Relaxed structures: amorphous Sb40S41Se10Te9

A learned potential made each cell by melting and quenching, and DFT then relaxed it at 0 K.

A cell of the glass, with its volume free (41 S, 40 Sb, 10 Se and 9 Te atoms), relaxed in r2SCAN+rVV10:
100
Lattice="14.3441 0 0 0 14.3441 0 0 0 14.3441" pbc="T T T"
Sb 6.821 8.551 0.026
S 9.435 13.665 0.173
Sb 0.594 7.9 0.483
S 13.132 9.561 0.763
S 0.124 3.864 0.913
Sb 11.62 12.807 0.929
Se 2.491 0.89 1.068
Sb 10.409 5.063 1.229
Te 6.083 2.012 1.501
Sb 0.005 1.472 1.618
Se 6.69 10.623 1.635
S 4.665 7.768 1.703
S 3.184 4.706 1.939
Sb 5.574 5.401 1.877
Sb 9.405 1.034 1.97
Te 8.847 7.289 1.993
Te 10.397 10.659 2.439
Sb 3.313 12.16 2.598
S 11.504 0.1 2.911
S 1.28 8.195 2.891
Te 0.409 12.364 2.879
Sb 3.699 1.81 3.156
Sb 13.022 9.519 3.264
S 12.197 7.077 3.397
Sb 5.747 9.11 3.52
Se 7.907 13.9 3.551
Sb 0.088 6.282 3.942
S 3.889 13.879 4.236
Te 0.595 2.169 4.348
S 9.081 3.297 4.275
S 3.859 10.449 4.34
Se 5.464 4.974 4.49
Sb 10.095 12.262 4.915
Sb 7.956 5.322 5.171
Sb 7.62 1.518 5.313
S 8.022 10.909 5.373
Sb 0.771 13.816 5.364
Sb 9.666 8.342 5.635
Sb 11.784 1.644 5.697
S 0.075 7.541 6.078
S 12.806 13.785 6.31
Te 11.576 10.221 6.455
Se 9.597 0.538 6.732
S 10.808 6.381 6.711
Te 3.524 3.13 6.786
Sb 2.423 7.994 6.76
S 6.266 13.582 6.809
S 7.426 4.318 7.417
S 7.945 8.12 7.468
S 1.522 10.127 7.535
Sb 7.178 11.426 7.686
S 12.344 2.799 7.817
Sb 5.116 5.249 7.817
Sb 0.358 5.026 8.104
Se 1.717 14.287 8.332
S 9.284 12.211 8.645
Sb 9.36 6.514 8.729
Sb 3.449 11.138 8.735
S 2.131 6.639 8.828
Sb 5.521 0.182 8.95
Sb 10.166 2.473 9.021
S 4.535 8.961 9.037
Sb 13.256 8.536 9.346
Sb 2.808 2.214 9.371
Sb 13.845 0.139 9.722
S 13.313 12.048 9.731
S 7.547 1.229 9.826
Se 12.935 6.014 9.764
Te 10.492 9.028 9.923
S 0.795 3.444 9.958
S 5.044 4.152 10.001
S 5.937 12.534 10.267
S 10.798 0.547 10.455
Sb 6.633 9.406 10.588
Sb 8.656 13.49 10.668
Se 7.214 6.936 11.013
S 2.31 11.249 10.973
Se 10.63 4.159 11.079
Sb 4.542 6.142 11.431
S 13.887 8.934 11.709
Sb 3.304 13.877 11.69
Sb 2.738 8.932 11.855
Sb 13.81 11.416 12.052
S 4.574 1.662 12.171
Te 0.63 0.411 12.425
S 5.082 9.706 12.507
Se 1.86 5.874 12.562
S 11.299 11.506 12.6
Sb 9.532 2.535 12.765
Sb 10.491 9.191 12.869
S 8.26 10.206 12.878
Sb 13.087 4.046 13.088
S 5.25 4.862 13.36
Sb 6.095 0.343 13.524
S 4.378 12.937 13.712
Sb 2.912 3.937 13.918
S 11.916 6.072 13.86
S 11.588 2.316 14.117
S 8.575 4.372 14.119
S 2.148 9.691 14.12

A cell of the glass, with its volume free (41 S, 40 Sb, 10 Se and 9 Te atoms), relaxed in r2SCAN+rVV10:
100
Lattice="14.426 0 0 0 14.426 0 0 0 14.426" pbc="T T T"
Se 8.298 2.061 0.018
Sb 1.32 3.152 0.167
S 3.732 3.584 0.335
Sb 8.335 7.387 0.297
S 12.114 10.736 0.343
Sb 12.514 8.295 0.588
Sb 2.52 13.316 0.629
S 10.493 5.041 0.824
Sb 6.106 10.155 0.763
S 6.325 5.399 1.027
S 8.442 9.863 1.382
Sb 12.708 4.278 1.573
S 0.262 8.748 1.702
S 2.085 1.096 1.894
Sb 6.753 14.237 1.863
S 4.899 12.756 2.44
S 1.768 5.445 2.628
S 11.089 7.884 2.552
S 5.346 8.668 2.641
Sb 7.012 3.834 2.718
Sb 0.006 0.176 2.925
S 8.663 13.001 2.923
Sb 3.352 9.998 3.114
Se 12.005 2.547 3.383
S 1.233 12.453 3.475
Sb 0.213 7.178 3.584
Sb 11.025 10.159 3.562
Se 4.677 3.279 3.74
Sb 3.723 5.868 4.08
S 7.722 5.51 4.429
Sb 3.26 13.314 4.708
Se 2.21 8.337 4.818
S 13.176 9.868 4.839
Sb 7.333 10.658 4.996
Sb 8.6 14.332 5.014
S 0.673 1.101 5.112
Sb 9.345 3.792 5.158
S 4.096 11.038 5.24
S 9.58 9.55 5.434
Se 11.181 14.001 5.391
Sb 13.219 3.319 5.588
S 2.843 5.028 6.209
Sb 14.266 13.392 6.333
S 4.215 1.435 6.451
Te 11.212 5.371 6.464
S 7.693 12.602 6.507
Sb 4.99 3.776 6.572
Te 6.217 9.123 7.133
Sb 12.515 9.152 7.082
Sb 11.614 1.424 7.244
Sb 8.276 7.224 7.225
S 0.121 7.74 7.212
S 2.124 13.017 7.15
Te 8.088 2.439 7.353
S 13.437 11.185 8.225
S 13.591 0.33 8.267
Te 0.339 3.811 8.639
Sb 3.311 1.155 8.706
Sb 1.412 10.571 8.718
S 6.863 5.889 8.798
S 9.695 8.123 9.088
S 4.482 3.36 9.203
Sb 9.957 11.382 9.32
Sb 0.042 6.593 9.419
Te 5.358 13.736 9.416
Sb 8.664 4.285 9.497
S 2.556 6.732 9.483
S 9.928 13.855 9.577
S 4.073 9.939 10.163
S 11.417 2.091 10.541
Te 1.436 12.811 10.54
S 7.382 2.635 10.77
Sb 2.83 4.547 10.756
Sb 7.904 8.542 10.755
Se 0.369 9.155 10.803
S 8.003 11.06 10.8
Sb 11.873 14.055 11.051
Sb 13.496 3.233 11.168
S 11.608 11.109 11.17
Sb 4.105 12.181 11.422
Se 12.119 5.354 11.652
Sb 2.749 8.484 11.681
S 4.73 5.748 11.962
Te 1.694 1.503 12.248
Se 8.347 5.524 12.487
Te 10.173 8.224 12.524
Sb 8.321 0.202 12.63
Sb 0.196 11.431 12.901
Sb 6.566 3.699 12.952
Sb 10.498 3.719 13.125
Te 0.941 5.816 13.15
S 3.584 0.254 13.171
Sb 10.105 11.016 13.251
S 10.66 13.966 13.262
S 6.344 8.316 13.524
Se 2.466 10.477 13.735
S 7.007 13.105 14.1
Sb 3.621 5.977 14.247
Se 12.677 2.371 14.281
S 0.146 13.461 14.304

A cell of the glass, with its volume free (41 S, 40 Sb, 10 Se and 9 Te atoms), relaxed in r2SCAN+rVV10:
100
Lattice="14.2803 0 0 0 14.2803 0 0 0 14.2803" pbc="T T T"
S 7.895 2.349 0.058
Sb 12.422 8.802 0.305
S 13.542 14.058 0.428
Sb 5.57 1.554 0.64
Sb 1.099 8.666 0.576
Sb 11.519 5.015 0.828
S 2.527 0.496 1.429
S 8.739 9.734 1.387
Sb 9.468 12.116 1.437
S 13.802 3.586 1.473
Se 6.04 7.493 1.649
Sb 6.346 10.144 1.638
S 10.701 0.867 1.739
Sb 2.456 4.118 1.921
S 6.99 13.058 1.904
S 12.188 7.039 2.059
Te 12.219 10.854 2.187
Sb 1.316 12.709 2.256
Sb 8.769 2.251 2.367
Te 5.274 3.684 2.556
S 9.927 4.392 2.642
S 3.635 11.73 2.774
S 0.858 9.451 2.894
S 1.969 6.18 3.064
Sb 8.136 7.213 3.179
Sb 13.595 2.484 3.569
Sb 3.197 9.393 3.647
S 9.577 12.313 3.901
Sb 11.42 13.994 3.851
S 1.788 2.965 4.206
S 4.688 0.562 4.312
Sb 7.068 13.917 4.28
S 7.763 9.164 4.73
S 6.763 5.91 4.865
Te 1.008 13.837 4.939
S 12.523 4.184 4.98
Sb 1.364 5.219 5.379
Sb 10.982 9.661 5.375
Sb 3.883 12.788 5.399
Se 10.068 1.091 5.557
Sb 0.287 11.097 5.744
S 6.381 12.052 5.704
Te 13.349 8.106 5.927
S 2.599 9.968 5.933
S 3.701 5.645 6.001
S 9.787 6.322 6.08
Sb 8.596 4.134 6.181
S 11.805 11.855 6.278
Sb 7.669 7.561 6.598
Sb 12.002 2.437 6.754
Sb 4.323 1.964 7.172
Te 1.177 2.58 7.429
S 6.769 1.073 7.803
S 6.701 4.614 7.777
S 10.164 9.128 7.75
S 3.568 13.978 7.841
S 10.305 3.588 8.06
Sb 11.786 7.27 8.188
Se 4.339 8.438 8.315
Se 0.522 11.701 8.253
Sb 3.652 5.871 8.445
Sb 5.95 13.175 8.639
S 1.113 6.09 8.66
Sb 12.164 11.464 8.759
Te 9.047 12.535 8.761
Te 12.464 0.033 9.092
Sb 1.073 8.516 9.159
Se 4.082 2.794 9.637
Sb 6.597 3.263 9.864
S 7.202 9.696 9.915
S 13.027 8.521 10.019
Sb 9.846 0.646 10.08
Te 0.495 2.733 10.14
Se 9.511 6.411 10.073
S 3.887 11.178 10.574
Sb 13.013 4.893 10.688
Sb 4.906 8.902 10.833
Se 5.974 5.633 11.146
Se 6.152 14.038 11.229
Sb 8.365 11.494 11.381
S 2.058 8.137 11.494
Te 1.799 13.955 11.52
Sb 0.961 11.242 11.734
Sb 2.257 5.659 11.84
Sb 8.344 8.056 11.777
S 10.098 9.774 11.81
S 11.453 3.388 11.899
Sb 9.238 4.538 11.902
S 12.808 11.65 12.071
Sb 12.678 14.09 12.244
S 10.162 13.946 12.356
Sb 4.551 12.48 12.598
S 14.259 5.462 12.779
S 4.559 2.805 13.057
Se 6.159 10.408 13.315
Sb 5.601 4.962 13.725
Se 9.404 6.324 13.783
Sb 1.028 1.256 13.947
S 3.391 6.141 14.009
S 1.826 10.936 14.033

A cell of the glass, with its volume free (41 S, 40 Sb, 10 Se and 9 Te atoms), relaxed in r2SCAN+rVV10:
100
Lattice="14.3179 0 0 0 14.3179 0 0 0 14.3179" pbc="T T T"
S 9.545 7.817 0.219
S 7.426 10.683 0.23
Sb 2.629 5.17 0.747
S 9.507 13.341 0.69
S 0.878 2.954 0.79
Te 4.93 7.205 0.9
S 12.174 5.09 1.037
Sb 9.673 10.114 1.033
Sb 9.746 1.456 1.079
Se 4.665 13.81 1.136
Sb 1.396 11.976 1.246
Sb 5.752 1.858 1.272
Sb 13.301 7.247 1.34
Sb 13.283 0.633 1.558
Te 12.912 12.098 1.833
Sb 9.745 6.629 2.382
Sb 2.386 8.475 2.693
S 0.902 6.428 2.799
Sb 6.354 12.618 2.814
S 11.209 0.893 2.995
Se 7.471 1 3.014
Te 3.763 2.982 3.049
S 11.671 7.867 3.226
S 4.533 10.73 3.203
S 7.998 8.241 3.397
S 0.453 9.805 3.448
Te 9.526 11.54 3.891
S 13.442 4.056 3.998
Se 7.476 4.423 4.04
S 0.344 0.599 4.407
Sb 2.759 0.02 4.546
Sb 5.995 6.538 4.496
Sb 11.125 3.421 4.659
S 3.13 8.052 5.05
S 5.683 13.27 5.181
Sb 11.882 12.514 5.29
Sb 5.247 2.617 5.445
Sb 4.444 11.118 5.619
Sb 0.225 2.713 5.706
Sb 8.961 8.835 5.675
Sb 0.567 9.721 5.923
S 12.473 10.242 5.914
S 10.462 5.469 6.041
Sb 2.084 5.99 5.961
S 2.265 12.33 5.971
Te 8.896 1.683 6.203
Te 13.609 7.165 6.408
S 3.288 1.414 6.503
S 12.222 2.179 6.532
Se 4.718 4.988 6.47
Sb 8.266 12.612 6.493
Sb 8.262 4.57 6.584
S 7.168 7.227 6.588
S 7.417 10.366 6.924
S 10.57 12.336 7.439
Se 13.893 13.941 7.674
S 2.55 7.08 8.134
S 6.276 2.401 8.575
S 7.375 13.277 8.708
Se 0.168 4.352 8.782
S 10.79 8.236 8.835
Sb 11.646 0.331 8.951
Sb 8.361 1.204 9.013
Sb 11.849 4.364 9.114
Sb 0.306 6.966 9.093
S 14.235 10.155 9.096
Se 4.165 10.487 9.263
Sb 0.703 12.461 9.518
Sb 2.146 1.94 9.691
S 3.472 3.953 9.712
Sb 11.787 10.382 9.69
Sb 4.897 8.036 9.947
Te 8.474 5.099 10.054
S 11.978 2.344 10.453
Sb 5.448 2.9 10.858
Sb 10.152 7.307 11.037
Te 4.153 0.359 11.112
Sb 5.874 11.209 11.119
S 12.121 5.813 11.172
Te 12.905 13.334 11.203
S 6.772 8.929 11.303
S 3.088 7.847 11.631
S 9.382 11.999 11.643
S 0.88 2.112 11.825
S 12.075 9.452 11.997
Sb 2.365 10.195 12.045
Se 7.899 1.494 12.187
Sb 9.234 3.688 12.464
Sb 5.749 5.73 13.029
S 4.348 11.138 13.076
Sb 11.266 11.493 13.186
S 4.043 3.938 13.335
Se 0.868 6.202 13.349
Sb 7.788 12.859 13.324
Sb 13.598 4.067 13.487
Sb 2.382 1.325 13.595
S 0.941 13.552 13.688
Se 11.935 1.39 13.792
S 7.72 4.722 14.14
S 1.231 9.838 14.297

A cell of the glass, with its volume free (41 S, 40 Sb, 10 Se and 9 Te atoms), relaxed in r2SCAN+rVV10:
100
Lattice="14.2219 0 0 0 14.2219 0 0 0 14.2219" pbc="T T T"
S 13.544 10.414 0.046
S 0.182 4.977 0.345
Sb 3.932 14.098 0.294
Se 7.642 6.779 0.756
Sb 1.345 11.609 0.906
Sb 5.715 10.342 1.087
S 7.984 11.585 1.088
S 11.788 7.416 1.209
S 2.454 2.306 1.328
Sb 0.936 7.456 1.332
Te 6.266 1.015 1.503
Sb 12.288 5.063 1.649
Te 14.09 0.391 1.925
Sb 12.027 12.682 2.102
Te 3.569 6.922 2.275
S 8.697 3.962 2.432
Sb 8.966 9.353 2.56
Sb 4.459 2.879 2.722
Se 4.425 11.889 2.663
Se 10.163 0.175 2.753
Sb 7.464 5.894 3.244
S 6.629 9.073 3.242
S 14.009 6.25 3.329
Sb 8.143 12.814 3.296
Te 1.066 9.701 3.382
Sb 1.648 4.64 3.951
Se 9.679 7.125 4.088
S 9.674 11.024 4.199
Sb 8.369 2.254 4.351
S 3.321 1.492 4.514
Sb 0.931 0.802 4.64
S 14.069 3.061 4.69
Sb 4.156 10.215 4.714
S 6.346 3.449 5.064
Sb 13.055 9.69 5.12
S 13.134 12.161 5.316
Te 10.499 3.639 5.627
S 2.618 11.989 5.615
S 1.908 5.852 6.06
Te 6.353 11.397 6.123
Se 8.027 0.484 6.671
S 12.505 6.437 6.652
Sb 9.497 6.588 6.806
Sb 11.27 12.682 6.876
Sb 4.228 13.238 6.989
S 12.364 0.643 7.132
S 0.295 9.237 7.079
Sb 5.983 1.958 7.234
Sb 0.028 4.708 7.335
Sb 4.95 6.253 7.264
Se 7.118 7.722 7.348
Se 3.678 8.624 7.402
Se 10.285 9.094 7.441
S 1.921 0.533 7.663
Sb 10.579 2.127 8.036
Sb 2.623 2.738 8.112
S 6.991 3.986 8.29
Sb 0.456 11.393 8.383
Sb 5.511 10.109 8.703
Sb 12.666 7.809 8.782
S 12.238 11.553 8.816
S 3.853 11.937 9.069
S 12.388 3.373 9.299
S 0.426 6.233 9.26
S 4.2 5.757 9.558
S 7.865 11.924 9.562
S 5.923 0.887 9.706
Sb 9.039 8.63 9.766
Te 10.414 6.152 9.866
Sb 8.333 0.198 10.037
Sb 13.683 1.373 10.187
Sb 2.774 7.728 10.193
S 1.631 3.027 10.266
S 0.68 10.146 10.509
Sb 6.291 3.376 10.592
S 11.33 0.133 10.743
S 4.689 9.077 11.223
S 8.59 2.76 11.276
Te 7.285 6.173 11.634
Te 10.538 10.16 11.747
Sb 0.054 5.388 11.965
Sb 3.187 11.134 12.006
Sb 7.91 11.446 11.975
S 13.111 7.577 12.127
Sb 13.418 11.79 12.205
Se 4.003 1.243 12.333
S 2.228 6.544 12.408
S 8.241 13.82 12.455
Se 13.634 1.983 12.705
S 1.275 13.023 12.928
Sb 11.147 1.075 12.959
Sb 10.885 7.146 13.077
Sb 2.907 3.34 13.346
S 10.947 4.592 13.34
S 5.176 12.292 13.269
Sb 8.439 4.25 13.442
Sb 5.18 6.665 13.874
S 11.546 13.005 13.884
S 5.171 4.198 14.038
S 2.755 9.793 14.045

A cell of the glass, with its volume free (41 S, 40 Sb, 10 Se and 9 Te atoms), relaxed in r2SCAN+rVV10:
100
Lattice="14.2768 0 0 0 14.2768 0 0 0 14.2768" pbc="T T T"
Sb 8.738 3.161 0.211
Sb 0.983 9.736 0.209
S 12.656 0.733 0.311
Sb 7.019 11.295 0.269
S 2.594 1.525 0.716
Te 8.252 6.692 0.707
S 8.92 0.756 0.837
S 9.289 11.857 1.11
S 1.226 5.283 1.186
Sb 14.23 13.239 1.189
S 13.616 8.305 1.374
Sb 11.225 10.271 1.418
S 4.609 4.984 1.54
S 5.629 0.107 1.588
Sb 3.082 6.894 1.876
Te 5.825 9.261 1.931
S 11.121 3.785 2.279
Sb 10.493 6.902 2.534
Sb 4.089 11.546 2.528
Sb 11.663 0.75 2.625
S 7.552 3.295 2.617
Sb 3.926 1.445 2.811
Sb 6.674 5.63 2.784
S 12.457 12.621 2.819
Te 1.589 10.266 3.053
S 9.985 9.201 3.304
S 2.401 13.85 3.339
Sb 13.75 3.926 3.432
S 13.88 1.436 3.492
Sb 7.89 0.143 4.101
S 1.98 3.587 4.133
Sb 9.738 3.603 4.247
S 9.264 6.016 4.515
Se 3.299 7.143 4.539
Te 13.185 7.093 4.626
Se 6.659 12.209 4.659
S 10.102 13.865 5.111
Sb 4.483 4.98 5.308
Sb 13.328 10.856 5.49
Sb 2.5 12.884 5.644
Sb 6.842 8.36 5.685
Sb 9.341 11.625 6.045
S 6.893 1.293 6.054
Te 12.438 3.841 6.07
Se 0.009 13.222 6.155
Sb 1.508 2.519 6.255
S 3.374 0.812 6.416
Sb 0.631 6.923 6.747
S 6.171 6.199 6.826
S 5.144 9.725 6.825
Sb 6.097 13.474 7.116
Te 0.823 9.702 7.337
S 11.539 11.226 7.268
Sb 11.927 1.172 7.351
S 8.467 9.065 7.438
Se 3.061 4.268 7.473
Sb 10.952 8.391 7.525
S 8.312 12.803 8.032
S 10.053 2.555 8.173
S 9.972 6.052 8.247
Sb 4.274 7.936 8.314
Sb 5.971 3.52 8.736
S 13.461 6.852 8.842
S 2.88 12.783 8.828
S 13.626 1.711 9.11
Sb 12.026 4.838 9.139
Sb 2.78 0.882 9.348
Te 5.661 0.861 9.743
S 10.878 13.636 9.738
S 10.851 9.053 9.89
S 2.978 9.426 9.939
Se 13.698 12.061 9.946
Sb 9.166 1.154 10.044
S 6.113 7.867 9.961
S 7.867 4.189 10.225
S 5.736 11.535 10.282
Se 4.306 4.43 10.521
Sb 9.543 7.086 10.58
Sb 8.123 11.405 10.82
Sb 12.968 0.087 10.882
Sb 1.596 6.761 10.897
Sb 1.796 12.111 10.965
S 11.275 5.568 11.444
Sb 4.99 9.494 11.486
S 1.901 0.253 11.666
S 0.614 4.668 11.862
Se 14.154 8.474 11.944
Sb 6.361 5.098 11.983
Se 10.467 2.082 12.131
S 7.884 13.453 12.198
S 7.637 9.742 12.74
Se 3.392 6.884 12.888
Sb 10.167 13.936 13.292
Se 6.376 2.884 13.379
Te 10.62 8.514 13.394
Sb 2.486 4.448 13.478
Sb 4.339 0.294 13.737
Sb 12.933 6.912 13.651
S 13.693 11.536 13.73
Te 3.516 11.834 14.026
